Relaxed structures: amorphous Ti51Pb49 oxide

A learned potential made each cell by melting and quenching, and DFT then relaxed it at 0 K.

A cell of the glass, with its volume free (O59Pb19Ti20), relaxed in r2SCAN+rVV10:
98
Lattice="11.3026 0 0 0 11.3026 0 0 0 11.3026" pbc="T T T"
Ti 6.438 9.931 0.029
O 8.374 4.126 0.16
Pb 7.359 6.927 0.348
Pb 1.441 10.659 0.33
O 10.12 9.361 0.388
O 3.557 6.327 0.54
Ti 9.918 5.162 0.561
Pb 4.599 1.814 0.884
O 5.894 4.615 0.878
O 5.483 8.622 0.874
O 2.879 9.099 0.933
O 7.084 1.982 1.244
O 7.716 10.536 1.291
O 0.162 5.931 1.501
O 9.772 0.899 1.607
Ti 7.464 3.688 1.792
Pb 1.732 3.843 1.867
O 1.57 1.152 2.179
O 8.311 8.019 2.208
Ti 9.587 9.478 2.151
O 8.831 5.131 2.4
O 4.238 0.105 2.505
Ti 7.982 0.728 2.48
O 0.042 10.357 2.567
Ti 11.119 1.095 2.857
Pb 3.865 9.09 2.941
O 11.1 3.068 2.969
Pb 5.021 5.704 3.07
Ti 0.499 6.535 3.138
O 8.565 2.628 3.205
O 3.416 2.804 3.237
O 10.511 8.142 3.247
O 6.257 3.788 3.311
Ti 2.967 0.817 3.512
O 1.707 5.286 3.617
Ti 8.69 6.901 3.631
O 1.745 7.922 3.555
O 8.857 10.651 3.553
O 6.729 0.998 3.822
O 6.92 6.551 3.993
Ti 0.715 9.366 4.049
Ti 9.852 3.969 4.061
O 2.272 10.443 4.086
O 10.347 5.822 4.25
O 11.121 0.781 4.632
Ti 7.114 2.629 4.63
Ti 3.898 3.215 4.972
O 4.27 5.106 5.115
O 3.482 1.284 5.24
O 8.306 4.096 5.247
O 8.641 7.93 5.243
Pb 6.468 8.449 5.355
O 10.687 3.404 5.67
O 0.1 9.104 5.747
O 5.614 2.84 5.809
Pb 2.272 5.835 5.932
Pb 9.373 10.815 5.856
O 8.14 1.662 6.049
O 2.421 3.538 5.968
Pb 5.374 0.367 6.414
Pb 0.97 1.858 6.451
Pb 10.238 7.113 6.702
Ti 9.204 2.957 6.82
O 3.316 8.056 6.828
Pb 6.415 4.992 7.043
O 7.301 9.96 7.277
O 6.016 7.529 7.492
Pb 1.74 9.455 7.791
O 3.622 10.812 7.831
O 10.171 1.941 7.987
O 8.292 4.011 7.989
O 3.607 5.649 8.083
Ti 4.173 7.35 8.242
O 8.74 7.813 8.368
Pb 3.572 3.204 8.459
Ti 7.06 8.765 8.511
O 5.528 1.243 8.557
O 1.275 3.662 8.56
O 0.094 7.464 8.942
O 10.47 9.957 9.152
O 5.814 4.283 9.342
Ti 4.51 11.264 9.358
O 2.993 8.132 9.545
O 5.488 9.526 9.509
Pb 7.399 2.734 9.702
Ti 10.017 8.301 9.726
Pb 0.243 2.267 9.802
Pb 1.414 5.634 9.907
O 5.234 6.862 10.033
O 7.839 9.094 10.326
O 3.147 0.604 10.433
O 3.422 3.957 10.612
Pb 9.289 11.228 10.579
Ti 4.832 5.087 10.752
O 11.044 4.147 10.893
O 9.595 6.665 10.946
O 5.704 0.213 11.043
Ti 3.933 7.911 11.154

A cell of the glass, with its volume free (O59Pb19Ti20), relaxed in r2SCAN+rVV10:
98
Lattice="11.3473 0 0 0 11.3473 0 0 0 11.3473" pbc="T T T"
Pb 5.567 6.412 0.07
Ti 8.887 7.273 0.274
O 4.976 2.434 0.425
O 1.885 9.178 0.641
Ti 6.777 1.794 0.658
O 4.313 10.435 0.682
Pb 1.093 2.059 0.809
O 7.621 5.33 0.8
Pb 11.063 10.209 1.183
Pb 6.749 9.923 1.269
O 2.503 3.918 1.403
O 10.048 6.132 1.441
Ti 4.163 0.998 1.463
O 8.243 2.185 1.56
O 5.937 0.752 2.004
Pb 0.878 6.707 2.143
O 5.298 7.651 2.098
O 8.083 7.636 2.183
O 8.894 10.29 2.388
Pb 3.521 9.306 2.646
O 2.839 0.263 2.664
Ti 8.871 5.658 2.834
O 11.031 8.599 2.801
O 3.995 2.429 3.009
Ti 2.655 3.899 3.206
O 10.696 1.636 3.37
O 0.895 4.624 3.39
Ti 6.503 7.34 3.402
Ti 9.259 8.795 3.411
O 9.478 4.114 3.522
Pb 8.571 1.004 3.591
O 7.028 5.633 3.612
Ti 11.072 3.241 4.037
O 9.582 6.8 4.122
O 5.271 10.393 4.093
O 3.81 5.028 4.207
Ti 3.045 1.179 4.283
O 1.772 2.487 4.267
O 2.089 7.2 4.259
Pb 5.733 3.429 4.408
O 7.476 8.621 4.445
O 5.161 7.7 4.876
O 9.765 9.794 4.912
Ti 3.561 6.802 5.187
Pb 0.778 9.135 5.19
O 2.708 11.004 5.316
Ti 6.016 9.598 5.408
O 4.326 1.865 5.497
O 10.933 3.458 5.84
O 8.921 1.739 6.096
O 7.534 10.586 6.248
Pb 9.403 6.169 6.304
Ti 9.027 9.232 6.539
O 2.856 8.353 6.555
O 10.56 8.052 6.733
Pb 1.328 5.085 6.844
O 5.632 3.595 6.94
O 3.784 6.068 6.883
O 4.968 9.822 6.939
Ti 3.072 10.36 6.998
Ti 4.076 2.463 7.247
O 7.853 7.92 7.182
Ti 8.414 0.567 7.314
Pb 6.093 5.955 7.271
Ti 9.823 3.093 7.352
O 2.608 3.384 7.437
O 1.254 10.288 7.39
O 8.235 3.858 7.716
O 3.423 0.699 7.829
O 9.474 10.341 7.903
O 6.957 1.246 8.171
O 10.97 4.328 8.224
Ti 3.309 7.597 8.235
Pb 1.091 1.299 8.489
O 9.77 1.617 8.462
Ti 6.665 3.178 8.58
O 1.942 6.647 8.793
O 5.082 7.309 8.913
Pb 6.706 8.914 8.936
Pb 0.125 9.021 8.92
O 4.864 2.535 9.045
O 3.129 9.338 9.224
O 6.574 4.887 9.427
Pb 5.218 0.323 9.487
O 9.142 6.175 10.101
O 1.408 3.016 10.194
O 1 10.993 10.168
O 7.457 2.767 10.336
Pb 0.142 5.064 10.278
Pb 3.55 3.846 10.538
Ti 8.23 4.614 10.609
Pb 9.443 1.437 10.796
Ti 2.633 10.29 10.835
O 9.801 3.684 10.885
O 7.213 0.27 11.029
O 7.166 7.906 10.966
O 2.909 0.932 11.339
O 9.928 8.663 11.319

A cell of the glass, with its volume free (O59Pb19Ti20), relaxed in r2SCAN+rVV10:
98
Lattice="11.363 0 0 0 11.363 0 0 0 11.363" pbc="T T T"
O 0.106 1.984 0.146
Pb 9.854 6.888 0.102
Ti 11.156 0.022 0.226
O 7.096 4.777 0.202
O 3.207 9.263 0.204
Ti 4.451 7.682 0.29
O 0.658 9.714 0.266
Pb 7.397 10.303 0.447
O 4.698 3.009 0.522
O 3.829 0.449 1.261
O 9.877 3.827 1.349
Ti 5.619 4.54 1.257
Pb 1.775 4.856 1.386
O 5.572 8.599 1.361
O 3.195 7.086 1.774
Ti 4.964 1.872 2.005
O 11.159 0.426 2.065
O 6.321 0.6 2.053
Ti 10.709 2.251 2.169
O 11.255 7.574 2.305
O 8.776 1.707 2.404
Pb 1.736 8.897 2.411
O 6.191 3.279 2.478
O 5.829 6.019 2.561
O 3.661 4.541 2.675
O 0.829 3.222 2.788
Pb 8.372 4.082 3.018
Pb 4.906 10.09 2.996
Ti 4.204 6.317 3.241
Pb 7.767 7.722 3.155
O 7.391 9.991 3.32
Ti 7.78 0.529 3.405
O 4.032 2.047 3.595
O 1.226 5.673 3.897
O 10.191 2.92 4.078
Ti 11.032 7.243 4.05
O 4.186 7.997 4.163
Ti 0.302 4.197 4.43
Ti 3.592 3.634 4.525
O 10.13 5.615 4.512
O 9.668 8.438 4.516
O 9.28 0.168 4.66
O 6.922 1.355 4.749
O 1.047 8.154 4.872
O 4.09 5.5 4.973
Pb 11.297 10.617 4.954
O 6.76 7.544 5.203
O 1.937 3.314 5.297
O 5.457 10.025 5.394
Ti 5.164 8.344 5.715
Pb 8.077 9.65 5.825
Pb 4.888 0.947 5.853
Pb 9.137 2.024 5.863
O 4.645 3.252 5.98
Pb 2.086 6.588 6.153
O 11.274 4.16 6.347
O 0.033 1.231 6.381
Pb 5.966 4.932 6.657
Pb 9.452 5.56 6.769
O 3.681 8.126 6.935
Ti 0.92 2.647 6.974
O 10.47 9.997 7.152
O 11.157 6.852 7.366
O 8.727 7.911 7.371
O 6.059 0.58 7.815
O 6.11 8.752 7.782
O 2.293 2.032 7.993
Pb 1.984 10.902 8.035
Ti 10.584 8.433 8.09
O 4.993 6.18 8.318
O 0.025 2.92 8.707
Ti 4.409 7.93 8.65
Pb 9.542 0.267 8.793
Ti 5.878 10.533 8.805
Ti 7.742 8.149 8.862
O 0.965 8.862 8.868
O 6.21 4.1 9.034
O 4.063 9.956 9.019
Pb 0.928 5.283 9.227
O 7.743 6.421 9.438
O 7.625 10.024 9.37
O 0.279 0.251 9.587
Pb 4.361 2.635 9.58
O 9.603 8.407 9.665
Ti 1.171 2.096 9.925
Ti 6.135 5.65 9.924
O 3.145 7.473 9.922
O 10.253 5.179 10.088
O 2.674 0.688 10.164
O 5.729 7.89 10.179
O 2.185 3.514 10.433
Ti 1.581 8.471 10.526
O 5.618 11.288 10.588
Pb 9.01 3.462 10.665
O 0.728 6.985 10.986
Ti 3.818 10.975 11.05
O 9.441 11.321 11.13
O 4.748 5.76 11.312

A cell of the glass, with its volume free (O59Pb19Ti20), relaxed in r2SCAN+rVV10:
98
Lattice="11.2836 0 0 0 11.2836 0 0 0 11.2836" pbc="T T T"
Ti 5.884 2.902 0.007
O 8.085 6.122 0.193
O 0.765 5.58 0.275
O 3.073 8.801 0.446
Ti 2.068 7.135 0.51
O 5.739 7.608 0.53
Pb 8.718 1.348 0.623
Ti 2.914 2.219 0.702
Ti 5.013 5.957 0.763
Pb 1.205 10.603 0.752
O 10.421 3.11 0.978
Pb 5.046 9.882 1.1
Pb 10.269 6.82 1.311
O 3.013 0.625 1.58
O 6.843 2.745 1.606
O 3.341 6.197 1.581
O 1.563 3.19 1.813
O 4.193 3.231 1.754
O 0.984 7.833 1.812
O 7.794 8.425 1.974
O 5.854 5.293 2.288
Pb 8.293 4.52 2.402
O 7.891 0.041 2.722
Ti 11.109 2.877 2.793
O 10.363 9.434 2.883
Ti 8.552 9.645 3.055
O 2.185 9.924 3.135
Ti 5.424 3.305 3.179
Pb 2.447 4.828 3.174
O 4.944 8.96 3.209
O 9.344 2.29 3.263
O 11.118 4.534 3.406
Ti 0.793 8.916 3.564
O 5.679 1.546 3.706
Pb 6.494 7.195 3.826
Pb 2.882 0.71 3.857
O 0.716 1.572 3.857
Ti 7.637 1.598 3.867
O 7.138 3.536 4.215
O 1.992 7.561 4.299
Ti 3.606 8.525 4.368
O 4.333 3.927 4.501
O 8.589 5.569 4.638
Pb 10.594 6.372 4.674
O 7.898 9.182 4.702
O 0.428 9.665 5.213
O 4.575 7.37 5.361
O 7.897 0.9 5.455
O 3.281 9.863 5.589
Pb 6.098 10.547 5.573
Pb 10.912 0.787 5.682
Ti 7.763 4.513 5.985
O 0.259 5.11 6.13
Pb 2.302 6.044 6.373
Pb 4.498 2.89 6.522
Ti 1.736 9.505 6.629
O 7.138 5.997 6.818
O 6.614 3.244 6.886
O 9.191 3.996 7.024
O 0.779 7.713 6.954
Pb 8.662 8.251 6.977
O 0.326 2.638 7.136
O 6.397 8.973 7.236
O 1.374 11.136 7.162
Ti 10.984 4.208 7.661
Pb 5.255 7.04 7.663
Pb 7.945 1.705 7.957
O 4.011 4.511 8.011
O 2.894 8.649 7.957
O 6.134 0.282 8.172
O 8.431 10.236 8.298
O 1.444 5.515 8.54
O 10.133 6.127 8.562
Ti 0.229 7.302 8.668
O 10.585 8.905 8.741
Pb 3.942 0.614 8.927
Ti 6.61 9.909 8.907
Pb 0.363 1.052 9.069
Pb 8.04 5.318 9.272
Ti 3.001 5.028 9.424
O 7.342 7.671 9.351
O 10.981 3.595 9.588
O 4.791 9.739 9.647
Ti 2.984 8.973 9.749
Ti 9.386 9.731 9.905
O 2.156 10.564 9.885
O 1.338 7.852 10.142
O 7.217 2.395 10.216
O 3.58 6.514 10.33
O 2.532 3.763 10.62
O 7.468 9.9 10.629
O 10.175 11.17 10.579
O 4.472 1.742 10.843
O 5.515 4.635 10.821
O 1.298 1.707 11.081
Ti 0.562 3.719 11.172
Ti 7.579 7.83 11.227
O 9.505 8.35 11.158

A cell of the glass, with its volume free (O59Pb19Ti20), relaxed in r2SCAN+rVV10:
98
Lattice="11.5718 0 0 0 11.5718 0 0 0 11.5718" pbc="T T T"
O 0.839 6.171 0.107
Ti 5.792 5.699 0.395
O 1.45 9.425 0.42
O 6.238 10.935 0.369
O 5.934 7.696 0.575
O 9.649 5.791 0.668
Ti 11.241 4.993 0.807
O 4.055 9.548 1.014
O 4.201 6.006 1.346
Pb 8.461 10.403 1.45
O 6.943 5.077 1.568
O 4.637 1.084 1.669
Ti 4.469 7.722 1.837
O 10.503 0.097 1.945
Pb 2.656 2.077 1.889
Ti 5.108 10.916 1.854
Ti 2.204 9.7 2.012
O 1.733 0.044 2.082
O 11.512 4.63 2.611
Pb 8.601 6.024 2.731
O 2.775 7.977 2.672
O 8.095 8.213 2.846
O 6.546 10.442 2.973
Ti 0.109 11.413 3.227
O 0.822 9.553 3.32
O 3.765 10.431 3.286
Pb 6.31 2.741 3.363
O 5.383 7.734 3.416
O 7.887 1.151 3.705
Pb 1.725 5.124 3.793
Pb 10.278 3.187 3.984
Ti 6.852 8.708 4.045
O 0.351 1.465 4.097
O 2.865 2.849 4.051
O 5.3 0.888 4.582
O 10.651 10.599 4.597
Ti 6.96 11.565 4.734
O 0.954 7.352 4.935
Pb 3.217 7.764 4.945
Ti 4.153 10.998 4.928
Ti 11.525 8.907 5.03
O 8.128 9.99 5.111
Ti 1.729 2.193 5.332
O 0.552 3.802 5.297
O 6.844 3.839 5.274
O 5.62 9.944 5.308
O 2.592 0.444 5.372
O 9.438 4.848 5.484
O 7.263 7.622 5.547
O 10.046 8.029 5.824
O 3.092 9.711 6.057
Pb 9.944 0.481 6.234
Pb 4.692 4.107 6.199
O 7.388 0.572 6.414
Ti 8.567 8.837 6.465
Ti 8.067 4.455 6.601
O 0.517 9.646 6.603
O 0.656 0.89 6.836
Pb 11.124 5.719 6.827
Ti 2.009 10.956 6.926
O 2.434 2.672 7.02
O 5.299 2.133 7.258
O 8.501 2.791 7.32
Pb 5.792 7.421 7.279
O 6.36 5.201 7.483
O 9.553 10.179 7.715
Ti 7.032 1.667 7.812
O 3.37 0.184 7.966
O 9.065 5.378 8.044
O 7.686 8.228 8.031
Ti 0.709 2.176 8.26
Ti 3.789 1.979 8.422
O 0.235 3.956 8.461
Ti 11.311 9.573 8.482
O 4.088 4.03 8.619
O 1.42 10.381 8.735
O 7.402 0.378 9.044
O 10.735 1.493 8.969
O 11.274 7.916 9.073
O 6.921 3.082 9.317
Ti 5.738 4.451 9.362
Pb 9.573 3.439 9.532
O 1.983 1.952 9.566
Pb 8.604 6.918 9.697
Ti 8.857 10.944 9.745
O 4.589 1.447 9.946
O 6.371 6.094 10.069
O 10.698 10.378 10.062
Pb 1.853 4.434 10.183
Pb 2.819 11.226 10.285
Pb 5.864 9.255 10.518
O 8.123 9.51 10.534
O 9.026 0.535 11.148
O 5.185 4.125 11.125
Pb 6.335 1.783 11.3
Pb 11.274 0.767 11.38
O 11.527 3.502 11.375
Pb 11.256 8.177 11.478
